Relaxed point defects in PdSi (Pnma)

Each is one defect in a periodic cell, named by the atoms that it adds and removes. Nearby atoms may have rearranged, and its site needn't be the most stable one. Unless it was free, the lattice is the bulk crystal's, which may come from another functional.

Ga in place of one Pd atom (GaPd31Si32), relaxed in r2SCAN:
64
Lattice="-5.582 6.9017 -6.1317 5.582 6.9017 -6.1317 0 13.8034 -24.5268" pbc="T T T"
Si 0.972 25.002 -33.275
Pd -2.815 23.288 -32.565
Pd 2.781 23.321 -32.546
Pd -0.014 23.275 -31.819
Si -1.811 21.57 -31.103
Si 3.698 21.569 -31.136
Pd 0.002 21.57 -29.472
Si 4.636 19.78 -27.99
Si -0.991 19.851 -28.037
Si 0.975 18.136 -27.16
Si 0.98 21.57 -27.162
Pd -2.829 19.846 -26.437
Pd 2.784 19.864 -26.419
Pd -0.007 16.402 -25.69
Pd -0.014 19.858 -25.708
Si -1.803 18.139 -24.962
Si 3.787 18.128 -24.975
Si -3.77 16.395 -24.073
Si 1.874 16.488 -24.122
Ga 0.01 14.671 -23.377
Pd 0.033 18.168 -23.364
Pd -2.764 14.669 -22.654
Pd 2.745 14.67 -22.682
Si 4.59 16.388 -21.904
Si -0.948 16.459 -21.861
Si 0.953 14.664 -21.001
Pd -2.797 16.374 -20.287
Pd 2.753 16.393 -20.304
Pd -0.023 12.936 -19.533
Pd -0.023 16.397 -19.538
Si -1.812 14.668 -18.81
Si 3.765 14.668 -18.848
Si 1.825 12.944 -17.952
Si -3.767 12.958 -17.951
Pd 0.028 11.201 -17.221
Pd 0.03 14.668 -17.21
Pd -2.763 11.243 -16.484
Pd 2.818 11.217 -16.496
Si -0.958 12.934 -15.765
Si -4.611 11.236 -14.88
Si 0.975 11.201 -14.895
Si 0.981 14.668 -14.886
Pd -2.801 12.918 -14.15
Pd 2.767 12.95 -14.17
Pd -0.013 9.479 -13.443
Pd -0.006 12.936 -13.425
Si -1.802 11.198 -12.699
Si 3.787 11.209 -12.712
Si -3.758 9.49 -11.821
Si 1.815 9.477 -11.819
Pd 0.022 7.766 -11.098
Pd 0.033 11.171 -11.1
Pd -2.761 7.767 -10.366
Pd 2.816 7.766 -10.35
Si -0.972 6.05 -9.627
Si -0.971 9.483 -9.628
Si 0.985 7.766 -8.752
Pd -0.014 6.061 -7.292
Si -3.709 5.95 -5.725
Si 1.812 6.04 -5.677
Pd 0.028 4.33 -4.961
Pd -2.763 4.29 -4.222
Pd 2.818 4.315 -4.233
Si -0.959 2.599 -3.502

Ga in place of one Si atom (GaPd32Si31), relaxed in r2SCAN:
64
Lattice="-5.582 6.9017 -6.1317 5.582 6.9017 -6.1317 0 13.8034 -24.5268" pbc="T T T"
Pd -2.807 23.285 -32.557
Pd 2.776 23.298 -32.562
Pd -0.013 23.304 -31.835
Si -1.79 21.57 -31.113
Si 3.77 21.57 -31.113
Pd 0.042 21.57 -29.496
Si -0.974 19.862 -28.026
Si -4.597 18.136 -27.152
Si 0.987 18.125 -27.147
Pd -2.779 19.809 -26.402
Pd 2.772 19.844 -26.42
Pd -0.015 16.399 -25.705
Pd -0.004 19.847 -25.691
Si -1.8 18.104 -24.961
Si 3.758 18.1 -24.96
Si -3.762 16.394 -24.088
Si 1.802 16.378 -24.077
Pd 0 14.668 -23.385
Pd 0.022 18.122 -23.357
Pd 2.856 14.668 -22.666
Pd -2.768 14.668 -22.633
Si -0.976 12.941 -21.899
Si -0.976 16.395 -21.899
Si -4.591 14.668 -21.014
Ga 0.997 14.668 -20.976
Si 0.985 18.102 -21.02
Pd -2.81 16.394 -20.288
Pd 2.803 16.43 -20.27
Pd -0.05 12.865 -19.525
Pd -0.05 16.472 -19.525
Si -1.787 14.668 -18.849
Si 3.768 14.668 -18.849
Si 1.802 12.937 -17.957
Si -3.763 12.943 -17.946
Pd 0.02 11.189 -17.204
Pd 0.022 14.668 -17.231
Pd -2.772 11.206 -16.5
Pd 2.814 11.216 -16.498
Si -0.974 9.474 -15.763
Si -0.976 12.938 -15.779
Si 0.987 11.212 -14.883
Si 0.98 14.668 -14.89
Pd -2.806 12.94 -14.167
Pd 2.775 12.953 -14.162
Pd -0.004 9.49 -13.427
Pd -0.015 12.938 -13.442
Si -1.8 11.232 -12.698
Si 3.758 11.237 -12.696
Si -3.78 9.498 -11.825
Si 1.819 9.492 -11.814
Pd 0.015 7.767 -11.093
Pd 0.022 11.215 -11.093
Pd -2.776 7.766 -10.375
Pd 2.816 7.766 -10.371
Si -0.98 6.043 -9.645
Si -0.98 9.49 -9.645
Si 0.983 7.767 -8.757
Pd -0.013 6.033 -7.309
Si 1.82 6.041 -5.693
Si -3.78 6.057 -5.682
Pd 0.02 4.344 -4.941
Pd -2.772 4.327 -4.237
Pd 2.814 4.317 -4.234
Si -0.976 2.595 -3.516
